Relaxed structures: Ni3Be on amorphous SiO2

The learned potential PET-MAD made the oxide and the electrode by melting and quenching. DFT then relaxed the atoms toward forces of 0.1 eV/Å.

A periodic stack of oxide and electrode (Be30Ni89O68Si34), relaxed in r2SCAN:
221
Lattice="10.5 0 0 0 10.5 0 0 0 25.8877" pbc="T T T"
O 1.298 3.106 0.01
O 3.445 7.535 0.141
Si 5.015 1.115 0.187
O 3.634 1.922 0.265
Si 1.844 7.238 0.293
O 4.629 10.039 0.268
O 1.389 5.676 0.384
O 6.045 7.852 0.419
O 7.941 3.213 0.649
O 8.482 8.988 0.667
Si 4.587 8.5 0.767
Si 2.367 2.515 1.049
O 6.086 1.458 1.347
Si 7.41 7.955 1.288
O 8.18 6.507 1.377
O 1.325 8.229 1.463
Si 7.483 2.132 1.831
O 1.596 1.374 1.877
O 2.922 3.638 2.075
O 8.569 0.953 2.157
O 4.371 8.503 2.374
Si 8.473 5.901 2.828
O 6.947 8.342 2.792
Si 1.132 8.735 3.014
O 10.085 9.301 3.047
O 9.492 4.602 3.059
O 7.17 2.817 3.286
Si 9.294 0.188 3.425
Si 1.483 1.106 3.477
Si 5.499 8.676 3.516
O 7.092 5.607 3.636
O 1.978 10.037 3.576
Si 3.218 3.528 3.665
O 1.653 7.424 3.826
O 4.675 2.911 3.944
O 9.364 6.784 3.92
O 10.447 1.19 3.973
O 5.676 10.216 4
O 2.244 2.331 4.235
O 3.149 5.062 4.199
Si 6.145 2.846 4.55
Si 9.894 5.329 4.516
O 8.241 10.411 4.619
Si 2.163 6.226 4.803
O 5.115 7.81 4.807
O 0.85 5.264 5.096
Si 6.735 0.029 5.196
Si 7.246 5.422 5.262
O 6.273 4.15 5.55
O 6.444 1.595 5.566
O 8.779 4.887 5.64
O 6.988 6.768 6.06
O 2.652 6.847 6.178
Si 5.723 7.836 6.398
O 6.463 9.416 6.37
Ni 5.182 4.507 7.603
Ni 2.135 5.619 7.6
Ni 3.777 7.537 7.649
Ni 1.4 8.506 7.816
Ni 7.186 2.548 7.937
Ni 9.137 4.748 7.944
Ni 9.603 9.008 7.944
Ni 0.014 6.656 7.977
Ni 0.924 0.885 8.373
Ni 4.925 2.234 8.396
Ni 7.007 9.128 8.414
Be 0 2.851 8.506
Ni 2.954 3.595 8.476
Ni 8.285 6.999 8.507
Ni 8.941 0.887 8.591
Ni 5.78 6.932 8.646
Be 2.975 1.273 8.838
Be 3.916 5.733 8.859
Ni 7.041 4.911 9.105
Ni 3.004 9.327 9.203
Be 6.786 0.689 9.291
Be 1.924 6.909 9.282
Ni 0.688 4.826 9.385
Be 0.52 9.73 9.453
Ni 8.674 3.141 9.582
Be 4.911 4.056 9.626
Be 5.064 8.696 9.667
Ni 4.692 0.431 9.952
Ni 10.48 7.745 9.97
Ni 8.666 9.46 10.008
Ni 1.453 2.697 10.115
Ni 6.322 2.595 10.239
Ni 9.104 5.638 10.348
Be 10.281 1.288 10.383
Ni 3.657 7.18 10.51
Ni 7.174 7.456 10.514
Ni 2.098 0.414 10.638
Ni 3.773 2.502 10.566
Ni 2.936 4.771 10.556
Ni 5.533 5.635 10.905
Ni 8.131 1.159 11.015
Be 1.814 8.64 10.997
Ni 6.438 9.7 11.034
Ni 7.432 4.311 11.432
Ni 1.479 6.446 11.386
Ni 10.498 9.865 11.539
Ni 9.636 3.218 11.611
Ni 3.922 9.337 11.604
Be 1.016 4.288 11.663
Be 5.415 7.672 11.774
Ni 9.154 7.785 11.841
Be 5.907 1.247 11.864
Be 8.302 9.809 12.075
Ni 1.19 1.738 12.317
Ni 5.246 3.429 12.288
Be 7.762 6.27 12.331
Ni 3.729 1.081 12.372
Be 7.678 2.524 12.643
Ni 3.85 5.728 12.566
Ni 10.103 5.676 12.604
Ni 2.743 3.457 12.657
Be 2.838 7.655 12.67
Ni 9.574 1.153 12.937
Ni 1.919 9.953 12.944
Be 5.453 9.949 13.01
Ni 0.661 7.865 13.089
Ni 7.064 8.289 13.112
Ni 6.07 5.522 13.481
Ni 7.337 0.503 13.571
Ni 0.202 3.5 13.643
Ni 8.421 4.512 13.579
Ni 4.704 7.971 13.747
Ni 9.498 9.377 13.708
Ni 1.746 5.651 13.776
Be 2.64 1.652 14.136
Ni 5.132 1.449 14.236
Ni 8.906 6.993 14.278
Ni 6.569 3.257 14.398
Ni 4.201 3.784 14.415
Ni 3.719 10.095 14.407
Ni 8.736 2.425 14.746
Ni 0.567 1.405 14.828
Ni 2.448 8.135 14.754
Ni 3.943 6.123 14.932
Be 0.912 9.71 14.863
Be 0.592 7.099 15.131
Be 7.896 8.792 15.096
Ni 5.979 9.593 15.1
Be 9.043 0.311 15.211
Ni 1.875 3.575 15.193
Ni 10.16 5.12 15.252
Ni 6.357 7.117 15.303
Be 7.857 5.407 15.461
Ni 6.938 1.223 15.846
Ni 5.732 4.878 15.867
Ni 9.856 8.731 15.954
Ni 3.57 2.128 16.052
Be 4.13 8.48 16.085
Ni 2.385 0.151 16.219
Be 5.524 2.757 16.421
Ni 10.156 3.007 16.498
Ni 7.582 3.494 16.648
Ni 2.468 6.661 16.631
Ni 4.846 0.23 16.658
Ni 3.461 4.476 16.685
Be 1.542 2.09 16.803
Ni 10.482 0.321 16.905
Ni 8.254 7.309 16.866
Be 8.667 1.567 17.015
Be 4.718 6.45 17.013
Ni 1.439 8.736 16.994
Ni 7.983 9.891 16.985
Ni 1.119 4.729 17.122
Ni 0.087 6.812 17.198
Ni 6.056 8.361 17.197
Ni 9.105 5.05 17.367
Be 6.873 5.818 17.408
Ni 5.313 4.437 18.093
Ni 9.798 8.799 18.238
O 2.949 9.496 19.843
O 2.993 1.851 19.979
O 4.381 4.34 19.954
O 7.508 0.191 20.12
O 4.639 7.126 20.148
O 9.586 8.924 20.285
O 5.479 2.063 20.54
Si 2.591 0.413 20.621
Si 4.151 8.639 20.569
O 5.257 9.841 20.625
Si 4.07 2.86 20.677
O 0.98 0.378 20.787
Si 6.163 0.663 20.916
Si 4.576 5.688 20.944
Si 8.226 9.565 21.034
Si 0.038 9.75 21.409
O 7.183 8.539 21.738
O 5.859 5.249 21.893
O 3.257 5.698 21.902
O 3.344 0.407 22.096
O 3.629 8.363 22.089
O 9.197 10.335 22.129
O 3.531 3.195 22.181
O 6.72 0.883 22.435
O 0.811 8.811 22.453
Si 3.197 4.547 23.06
Si 3.74 9.644 23.073
Si 6.547 8.44 23.264
Si 5.893 5.447 23.553
O 5.858 7.05 23.611
O 5.308 9.509 23.564
O 1.781 4.585 23.84
Si 7.076 1.412 23.92
O 8.009 2.731 23.88
Si 1.065 9.012 24.046
O 4.474 4.805 24.061
O 7.913 8.54 24.117
O 2.554 9.685 24.194
O 7.124 4.962 24.505
O 5.652 1.611 24.665
O 10.3 9.775 24.725
O 1.149 7.587 24.758
O 7.931 0.449 24.892
Si 8.238 3.86 25.034
O 9.765 4.472 24.985
Si 8.722 9.57 25.064
Si 0.893 4.508 25.228

A periodic stack of oxide and electrode (Be30Ni89O68Si34), relaxed in r2SCAN:
221
Lattice="10.5 0 0 0 10.5 0 0 0 26.8705" pbc="T T T"
O 1.181 6.268 0.059
O 3.49 0.445 0.2
O 2.491 3.997 0.69
O 5.109 9.03 0.99
Si 6.483 8.208 1.11
O 9.816 7.923 1.205
Si 0.31 6.658 1.386
O 7.647 9.27 1.423
Si 4.08 10.171 1.476
O 9.979 5.283 1.674
O 1.441 1.777 1.887
O 9.846 0.011 1.965
Si 2.239 3.198 2.102
Si 9.098 9.084 2.105
O 2.812 9.349 2.077
O 6.347 7.089 2.303
O 4.824 0.759 2.426
O 1.282 7.17 2.592
Si 0.073 1.287 2.655
O 9.664 2.67 2.692
O 3.588 2.933 2.926
Si 10.191 4.213 2.889
O 3.805 7.017 2.963
Si 2.553 8.058 3.024
O 1.302 4.108 3.06
Si 5.278 7.397 3.482
O 8.86 8.589 3.638
Si 4.411 1.743 3.662
O 5.379 9.011 3.877
O 0.447 0.713 4.121
O 9.533 4.954 4.12
O 5.545 2.521 4.531
O 2.431 8.707 4.5
O 3.549 0.78 4.649
O 7.141 4.705 5.133
O 5.54 6.987 5.061
Si 8.677 8.473 5.257
Si 8.649 5.259 5.415
Si 3.003 9.949 5.39
Si 5.654 8.602 5.474
Si 6.475 3.286 5.636
Si 0.243 0.317 5.69
O 8.768 6.879 5.668
O 7.197 8.992 5.806
O 7.748 2.313 5.898
O 9.773 9.502 5.87
O 4.319 9.277 6.223
O 1.726 10.411 6.269
O 10.201 1.672 6.359
O 9.345 4.283 6.567
Si 8.983 2.611 6.974
O 5.744 3.624 7.072
Ni 3.91 8.342 8.099
Be 6.086 4.651 8.333
Ni 10.113 4.94 8.308
Ni 5.676 6.857 8.377
Ni 4.38 3.002 8.524
Ni 6.674 2.324 8.553
Ni 3.555 5.532 8.7
Ni 8.002 6.301 8.706
Ni 7.234 8.736 8.661
Ni 1.993 3.176 8.917
Ni 8.999 1.805 8.978
Be 7.188 0.345 9.099
Ni 5.019 10.164 9.092
Ni 8.163 3.962 9.339
Be 0.081 7.052 9.341
Ni 2.284 7.509 9.582
Ni 0.744 0.962 9.726
Ni 3.222 1.324 9.676
Ni 1.469 5.293 9.754
Be 2.746 9.667 9.769
Ni 9.12 10.143 9.859
Be 5.398 1.497 10.122
Ni 10.47 3.298 10.129
Be 6.65 7.472 10.147
Be 3.471 3.961 10.308
Ni 5.05 5.819 10.394
Ni 8.865 7.865 10.371
Ni 4.6 8.19 10.351
Ni 5.902 3.61 10.584
Ni 9.755 5.437 10.59
Ni 0.684 9.161 10.57
Ni 7.437 1.693 10.787
Ni 7.468 5.628 10.846
Ni 6.574 9.638 10.877
Be 1.771 2.455 11.045
Be 9.621 1.506 11.097
Be 2.994 6.193 11.208
Be 4.299 10.345 11.276
Ni 0.693 7.015 11.543
Ni 2.094 0.352 11.643
Ni 4.056 2.142 11.745
Ni 8.465 3.674 11.725
Ni 2.842 8.498 11.804
Be 8.351 10.357 11.773
Ni 1.657 4.47 12.003
Be 8.944 6.66 12.182
Ni 6.906 7.553 12.226
Ni 4.145 4.409 12.317
Be 5.996 5.398 12.26
Ni 9.617 8.76 12.441
Ni 5.946 0.913 12.511
Ni 10.443 2.804 12.607
Ni 10.402 0.424 12.814
Ni 4.507 6.829 12.789
Ni 6.412 3.344 12.915
Ni 5.177 9.1 12.926
Ni 8.267 1.55 13.042
Ni 10.153 5.187 13.145
Ni 2.245 2.35 13.208
Ni 2.154 6.554 13.316
Ni 1.369 9.233 13.405
Ni 3.562 0.31 13.513
Ni 7.641 5.452 13.525
Ni 7.458 9.54 13.534
Be 0.142 7.299 13.819
Be 8.547 3.474 13.919
Be 3.352 8.352 13.975
Ni 8.554 7.53 14.13
Ni 4.601 2.522 14.219
Ni 2.853 4.473 14.211
Be 5.186 5.04 14.216
Be 6.209 7.192 14.269
Be 0.798 3.604 14.353
Be 6.852 2.03 14.568
Ni 5.671 0.205 14.718
Be 9.757 1.689 14.655
Ni 1.218 0.893 14.801
Ni 9.934 9.459 14.894
Ni 0.996 5.58 15.272
Ni 3.617 6.46 15.27
Ni 1.582 7.877 15.314
Ni 6.818 4.109 15.383
Ni 9.325 4.754 15.378
Ni 8.01 0.347 15.483
Ni 4.932 8.568 15.464
Ni 2.813 9.814 15.538
Ni 2.605 2.676 15.613
Be 7.85 6.244 15.672
Be 4.083 1.051 15.933
Ni 7.264 8.454 15.884
Ni 4.359 4.191 16.07
Ni 9.862 7.287 16.125
Ni 8.475 2.595 16.261
Ni 5.842 6.184 16.29
Ni 0.43 3.03 16.386
Ni 6.034 2.075 16.533
Ni 10.105 0.808 16.7
Be 2.244 4.542 16.767
Be 3.28 8.07 16.902
Ni 6.03 10.209 16.975
Ni 1.965 1.005 17.089
Ni 1.011 9.264 17.09
Ni 1.658 6.684 17.331
Ni 9.033 9.339 17.269
Ni 7.965 4.814 17.445
Ni 10.337 5.235 17.436
Be 5.807 4.112 17.54
Be 7.867 0.84 17.612
Ni 3.915 2.395 17.609
Ni 3.82 10.09 17.628
Ni 3.909 5.981 17.656
Ni 8.003 7.141 17.741
Ni 5.399 8.008 17.73
Be 9.543 3.158 18.096
Be 7.205 9.086 18.276
Ni 7.257 2.808 18.444
Ni 10.256 7.589 18.396
Ni 5.617 1.134 18.732
Ni 6.14 5.93 18.692
O 10.289 3.048 19.599
O 2.256 2.057 20.265
O 4.81 0.976 20.614
Si 0.679 1.975 20.582
O 0.138 0.463 20.684
O 5.905 5.643 20.682
O 10.359 8.179 20.846
Si 3.675 2.159 21.017
Si 9.967 4.056 20.957
O 4.262 3.641 21.117
O 8.358 4.093 21.077
O 0.041 5.538 21.312
Si 7.328 5.278 21.492
O 8.198 6.625 21.621
Si 0.023 9.643 21.619
O 0.31 2.969 21.846
Si 9.801 6.922 21.754
Si 4.998 4.854 21.868
Si 4.693 0.334 22.153
O 3.993 9.389 22.321
O 3.572 1.5 22.528
O 1.35 9.581 22.55
O 9.156 9.709 22.521
O 6.407 4.625 22.707
O 3.922 5.587 22.789
O 6.066 0.455 22.985
O 9.974 7.419 23.319
Si 2.705 9.147 23.318
O 2.635 7.598 23.761
Si 9.025 8.684 23.805
O 10.208 1.7 24.123
O 7.582 8.006 24.085
Si 3.659 6.412 24.171
Si 6.158 0.537 24.621
O 5.082 7.071 24.605
O 2.964 10.024 24.641
O 7.637 1.083 25.034
O 9.446 9.673 25.04
O 4.861 1.394 25.101
Si 6.312 7.996 25.102
Si 9.249 0.808 25.153
O 5.894 9.555 25.209
O 2.994 5.427 25.283
O 2.163 1.868 25.357
Si 0.613 2.321 25.387
Si 3.375 0.818 25.526
O 0.733 3.934 25.613
Si 1.856 4.901 26.347
O 10.067 1.506 26.425
O 6.751 7.47 26.564

A periodic stack of oxide and electrode (Be30Ni89O68Si34), relaxed in r2SCAN:
221
Lattice="10.5 0 0 0 10.5 0 0 0 27.3055" pbc="T T T"
Si 3.085 5.794 -0.001
O 0.803 2.578 0.112
Si 1.628 10.011 0.16
Si 0.426 7.097 0.517
O 1.093 8.556 0.539
O 1.578 5.955 0.593
O 3.973 4.93 1.07
Si 4.011 3.293 1.185
O 6.431 8.779 1.157
O 1.591 0.478 1.455
Si 1.272 2.069 1.593
O 9.849 7.091 1.706
O 5.256 2.62 1.953
O 2.647 2.841 1.952
O 7.077 0.644 2.276
Si 6.901 9.523 2.522
O 0.1 2.306 2.688
Si 6.305 1.915 2.964
O 8.338 8.889 3.011
Si 9.478 7.712 3.149
O 5.624 9.316 3.548
O 7.19 3.146 3.552
O 0.408 8.069 3.894
O 8.834 6.49 3.975
O 3.22 0.345 4.149
O 5.633 1.228 4.279
Si 10.426 2.725 4.257
O 0.001 4.348 4.314
Si 4.769 10.357 4.474
O 4.721 4.88 4.565
O 2.502 6.372 4.799
O 1.175 2.012 4.981
O 9.024 2.317 5.031
Si 9.585 5.505 5.013
Si 7.696 3.323 5.102
Si 1.259 7.393 5.143
Si 2.596 1.353 5.304
O 3.715 2.492 5.526
Si 3.925 6 5.52
Si 4.754 3.686 5.698
O 8.325 4.713 5.667
O 0.116 6.442 5.875
O 6.299 3.214 6.001
O 1.947 8.584 5.976
O 4.556 9.79 5.993
O 4.65 7.164 6.26
O 2.427 0.495 6.678
O 3.873 4.715 6.717
Si 3.055 9.424 6.89
Ni 5.493 9.87 7.803
Ni 5.197 7.329 8.14
Be 3.562 4.728 8.255
Ni 10.394 2.968 8.437
Be 7.191 8.175 8.399
Ni 9.72 0.659 8.549
Ni 9.273 8.87 8.598
Ni 2.844 0.884 8.745
Ni 7.161 3.706 8.685
Ni 1.308 7.466 8.737
Be 0.927 4.924 8.819
Ni 2.144 3.058 8.867
Ni 3.412 8.929 8.98
Be 9.51 6.725 9.117
Ni 7.414 10.287 9.103
Ni 7.355 6.151 9.239
Ni 1.099 9.73 9.212
Ni 4.705 2.859 9.4
Ni 5.293 5.09 9.545
Be 6.614 1.731 9.62
Ni 9.197 4.701 9.649
Be 5.716 9.017 9.721
Ni 3.325 6.532 9.819
Ni 4.789 0.464 9.984
Ni 8.828 2.307 9.951
Ni 0.768 1.367 10.191
Be 2.7 4.457 10.246
Be 5.518 7.057 10.218
Ni 0.697 6.058 10.5
Ni 10.273 8.181 10.499
Ni 7.782 8.213 10.566
Be 6.764 3.72 10.686
Ni 0.571 3.63 10.75
Be 2.025 8.081 10.843
Be 2.765 10.389 10.793
Ni 9.066 10.405 10.778
Ni 3.055 2.174 10.924
Ni 4.211 8.691 11.236
Be 5.32 2.005 11.544
Ni 6.494 10.198 11.458
Ni 4.416 4.152 11.551
Ni 6.782 5.809 11.608
Ni 9.067 6.393 11.624
Ni 0.739 9.937 11.551
Ni 7.528 1.768 11.71
Ni 8.753 3.886 11.881
Ni 2.355 5.631 12.003
Be 6.175 8 11.988
Ni 4.509 6.474 12.057
Ni 10.072 1.762 12.434
Be 0.145 5.062 12.43
Be 9.405 8.614 12.435
Ni 4.353 0.159 12.639
Ni 2.018 1.049 12.627
Ni 0.787 7.486 12.673
Ni 1.763 3.445 12.837
Ni 6.405 3.717 12.853
Ni 2.486 9.179 12.958
Ni 8.418 10.455 13.037
Ni 3.975 2.494 13.291
Be 8.005 5.289 13.426
Ni 7.683 7.778 13.47
Be 6.349 9.685 13.532
Be 2.862 7.077 13.604
Ni 4.75 8.3 13.59
Ni 6.125 1.421 13.685
Be 8.107 2.474 13.678
Ni 0.302 10.155 13.737
Ni 3.781 4.908 13.813
Ni 5.968 6.008 13.972
Ni 9.89 3.713 14.067
Ni 9.748 6.296 14.057
Ni 1.431 5.421 14.252
Be 3.049 0.691 14.549
Ni 1.062 1.904 14.568
Be 5.351 3.718 14.744
Ni 9.369 1.199 14.913
Be 2.69 3.351 14.942
Ni 9.586 8.521 14.863
Ni 1.349 7.826 15.041
Ni 7.414 4.029 15.133
Ni 7.704 9.912 15.147
Ni 3.276 9.078 15.213
Ni 5.213 10.364 15.333
Ni 4.091 6.802 15.42
Ni 6.17 8.109 15.466
Ni 4.445 2.048 15.646
Ni 7.924 6.494 15.573
Ni 7.047 1.531 15.849
Be 9.294 4.844 15.823
Ni 1.246 10.314 15.854
Ni 0.776 3.825 16.023
Be 5.939 5.562 16.134
Be 10.454 6.591 16.096
Be 2.141 5.914 16.19
Ni 3.968 4.51 16.286
Ni 8.909 2.867 16.644
Be 0.232 1.716 16.706
Be 8.264 8.454 16.654
Be 3.284 0.092 16.843
Ni 2.354 2.077 16.811
Ni 9.134 0.148 17.015
Ni 6.052 3.264 17.05
Ni 10.448 8.658 17.14
Ni 4.656 8.775 17.191
Ni 2.289 8.571 17.264
Ni 6.779 9.85 17.31
Ni 7.688 4.884 17.482
Ni 5.141 1.007 17.567
Ni 6.596 7.188 17.605
Ni 3.572 6.601 17.696
Ni 9.088 6.762 17.732
Be 4.057 2.974 17.806
Ni 2.168 4.421 17.832
Ni 10.17 4.708 17.814
Ni 1.082 6.646 17.918
Ni 0.969 0.115 18.091
Ni 7.479 1.575 18.146
Ni 5.343 5.163 18.175
O 8.113 1.823 20.019
O 0 3.062 20.277
O 0.18 0.335 20.451
Si 9.717 1.67 20.58
O 0.634 8.136 20.799
O 1.214 5.422 21.009
O 6.552 0.381 21.523
Si 0.411 4.075 21.478
Si 0.408 9.579 21.537
Si 7.508 1.686 21.611
Si 1.212 6.9 21.708
O 9.083 1.651 22.098
O 2.689 7.347 22.223
O 9.605 4.597 22.326
O 4.445 9.326 22.413
O 9.521 9.502 22.361
O 1.278 3.157 22.511
O 1.747 9.768 22.482
O 6.742 2.715 22.619
Si 5.802 10.119 22.769
Si 3.002 8.781 22.938
O 0.234 6.823 23.011
O 6.989 9.132 23.31
Si 9.978 5.523 23.623
Si 8.553 9.504 23.647
O 5.374 0.816 23.796
Si 5.985 2.317 24.029
Si 1.126 3.215 24.128
O 8.502 0.455 24.346
O 4.924 3.45 24.452
O 0.585 4.705 24.491
O 8.699 5.95 24.514
O 3.091 8.572 24.551
O 9.164 8.5 24.724
O 0.075 2.198 24.787
O 2.512 2.772 24.789
O 6.916 2.189 25.347
Si 3.724 3.499 25.543
Si 8.829 7.185 25.574
Si 7.904 0.986 25.756
O 3.231 4.996 25.894
O 5.334 8.803 25.936
Si 3.75 8.606 26.04
O 0.687 0.172 26.326
Si 0.052 1.661 26.306
O 10.112 6.839 26.464
O 7.518 7.494 26.457
O 7.329 10.22 26.543
O 9.007 1.611 26.737
O 4.067 2.751 26.944
O 3.579 7.277 26.942
Si 6.648 8.807 26.864
O 3.119 9.845 26.867

A periodic stack of oxide and electrode (Be30Ni89O68Si34), relaxed in r2SCAN:
221
Lattice="10.5 0 0 0 10.5 0 0 0 26.1536" pbc="T T T"
O 3.29 9.212 0.246
Si 7.335 4.487 0.266
O 6.033 5.45 0.259
O 0.011 3.279 0.691
Si 4.526 5.841 0.726
O 8.657 5.21 0.861
O 2.556 2.636 1.051
O 8.062 9.294 1.083
O 7.097 3.204 1.23
O 0.69 5.714 1.407
Si 10.017 4.599 1.484
O 4.444 7.226 1.576
O 4.041 4.684 1.738
Si 3.402 8.461 1.695
O 4.898 2.218 2.149
Si 3.602 3.192 2.134
O 1.933 7.937 2.106
O 9.799 7.698 2.399
Si 8.971 9.079 2.389
Si 0.736 6.948 2.461
O 10.055 10.264 2.514
Si 6.383 2.682 2.575
O 3.869 9.493 2.838
O 9.796 4.308 3.081
O 7.273 1.519 3.287
O 0.901 1.75 3.449
O 2.988 3.258 3.631
O 6.226 3.851 3.727
O 7.973 9.2 3.672
Si 0.095 0.422 3.876
O 0.897 6.245 3.924
O 7.341 6.675 3.942
Si 0.018 4.96 4.394
Si 4.311 9.652 4.384
Si 1.804 2.599 4.498
Si 7.068 8.193 4.522
O 4.74 0.693 4.64
O 5.554 8.634 4.645
O 9.365 0.835 4.829
Si 7.896 1.388 4.793
O 0.938 9.927 4.805
O 0.916 3.827 5.131
Si 6.553 3.698 5.304
O 7.981 2.912 5.42
O 9.371 5.515 5.408
Si 7.923 6.177 5.397
O 3.199 9.369 5.508
O 2.262 1.545 5.642
O 6.937 0.605 5.837
O 6.787 5.155 5.985
O 7.742 7.719 6.014
Si 1.983 10.379 6.034
Si 5.386 1.133 6.077
O 5.444 2.804 6.077
O 4.674 0.567 7.369
Ni 0.85 1.119 7.65
Ni 9.062 2.498 7.627
Ni 4.492 5.609 7.98
Ni 0.751 3.519 8.065
Ni 7.014 5.374 8.133
Ni 7.816 7.701 8.101
Ni 2.913 10.319 8.336
Ni 5.488 3.446 8.395
Be 9.445 0.049 8.469
Ni 3.035 3.799 8.464
Ni 9.365 4.737 8.821
Ni 1.941 5.742 8.922
Ni 3.448 7.685 8.925
Ni 5.542 1.146 9.041
Be 1.283 8.073 9.037
Be 7.596 3.474 9.06
Ni 5.827 7.153 9.235
Be 7.307 9.722 9.165
Be 10.164 2.034 9.306
Ni 9.556 8.342 9.383
Ni 7.992 1.343 9.492
Ni 5.003 9.377 9.58
Ni 0.804 10.274 9.562
Ni 1.963 1.965 9.655
Be 6.062 4.793 9.991
Ni 4.054 5.692 10.149
Ni 4.12 2.933 10.219
Ni 8.027 6.208 10.191
Ni 0.087 6.391 10.171
Be 3.684 0.787 10.304
Ni 0.585 3.983 10.34
Be 2.791 9.227 10.332
Be 2.34 6.96 10.745
Ni 9.021 10.066 10.697
Ni 6.44 2.629 10.783
Ni 8.899 3.277 10.787
Ni 7.139 8.361 10.879
Be 4.413 7.819 11.039
Ni 6.501 0.171 11.056
Ni 0.841 8.546 11.153
Ni 0.107 1.643 11.314
Ni 2.564 4.489 11.312
Ni 5.87 6.386 11.531
Ni 1.976 0.192 11.768
Be 2.3 2.397 11.783
Ni 9.287 7.749 11.819
Ni 4.37 9.914 11.792
Ni 7.293 4.561 11.898
Ni 8.29 1.339 12.049
Ni 4.984 4.196 11.991
Ni 9.499 5.311 12.04
Ni 4.535 1.738 12.19
Ni 1.201 6.181 12.401
Be 10.187 10.108 12.499
Ni 2.752 8.365 12.6
Ni 3.668 6.174 12.663
Ni 0.749 3.767 12.808
Be 7.507 6.926 12.768
Ni 5.698 8.374 12.991
Ni 8.015 9.478 13.003
Be 8.933 3.2 13.084
Ni 6.582 2.737 13.328
Ni 6.077 0.302 13.48
Ni 3.3 3.765 13.518
Ni 0.53 8.195 13.512
Ni 0.066 1.494 13.651
Ni 2.593 1.483 13.739
Ni 5.718 5.702 13.798
Be 1.463 10.137 13.836
Ni 8.05 5.097 14.011
Ni 3.801 10.008 13.997
Be 10.281 5.829 14.081
Ni 8.265 1.284 14.33
Be 4.593 1.869 14.331
Be 2.181 6.962 14.278
Ni 8.959 7.559 14.252
Be 1.364 2.85 14.7
Ni 4.226 7.566 14.698
Ni 9.867 9.915 14.748
Ni 9.946 3.808 14.933
Ni 1.661 4.97 14.903
Ni 6.778 7.488 15.007
Be 3.896 5.244 15.133
Ni 5.5 3.724 15.217
Be 5.441 9.414 15.208
Be 7.798 3.266 15.324
Be 6.367 1.342 15.357
Ni 7.555 9.804 15.43
Ni 2.159 8.932 15.49
Be 9.794 1.743 15.718
Ni 0.441 7.215 15.737
Ni 1.347 0.818 15.793
Ni 3.257 2.891 15.759
Be 6.788 5.425 15.75
Ni 8.974 5.737 16.064
Ni 3.788 0.536 16.169
Be 8.734 8.052 16.306
Ni 2.784 6.617 16.424
Ni 5.192 6.534 16.663
Ni 0.948 2.991 16.769
Be 0.377 5.185 16.787
Ni 4.123 8.721 16.889
Ni 0.093 9.393 16.945
Ni 7.802 1.527 16.968
Ni 5.295 2.179 17.016
Be 2.416 4.519 16.969
Be 6.436 8.394 16.968
Ni 5.951 10.449 17.107
Ni 9.215 3.456 17.155
Ni 6.948 3.936 17.23
Ni 4.448 4.364 17.383
Be 2.218 10.23 17.407
Ni 7.497 6.639 17.524
Ni 10.136 1.084 17.603
Ni 8.272 9.681 17.645
Ni 1.74 8.115 17.803
Ni 9.985 7.144 17.865
Ni 2.942 2.299 17.96
Ni 1.587 5.887 18.445
O 4.931 5.096 19.13
Si 3.537 3.826 19.546
O 2.225 2.504 19.911
O 7.302 3.696 20.049
O 2.195 4.863 20.059
O 10.087 3.702 20.241
Si 5.869 4.498 20.343
Si 1.204 3.595 20.575
Si 8.645 3.164 20.847
O 4.638 3.498 20.807
O 8.815 1.538 20.925
O 10.227 9.699 20.955
O 8.319 7.503 21.123
O 6.248 5.77 21.284
Si 9.363 8.553 21.788
Si 9.497 0.413 21.855
Si 7.163 6.822 22.084
O 1.234 3.438 22.188
O 8.362 3.615 22.371
O 8.517 9.777 22.546
O 6.335 8.061 22.721
O 10.279 7.694 22.816
O 10.355 1.069 23.082
O 2.145 5.562 23.307
O 7.898 6.04 23.294
Si 1.152 4.305 23.535
Si 8.533 4.594 23.636
O 10.122 4.723 23.886
O 2.983 7.923 24.01
Si 5.995 8.917 24.041
O 4.655 9.896 23.96
Si 0.068 8.035 24.382
O 0.799 9.482 24.404
Si 0.159 0.449 24.574
Si 2.432 6.52 24.565
O 7.107 9.765 24.793
O 1.755 3.644 24.873
O 7.724 4.013 24.914
Si 3.911 8.83 24.958
O 0.962 6.932 25.141
O 5.297 7.941 25.17
O 9.175 8.174 25.186
O 9.309 0.329 25.452
O 1.174 1.283 25.473
O 3.435 5.909 25.671
Si 8.404 9.515 25.675
Si 1.367 2.728 26.138
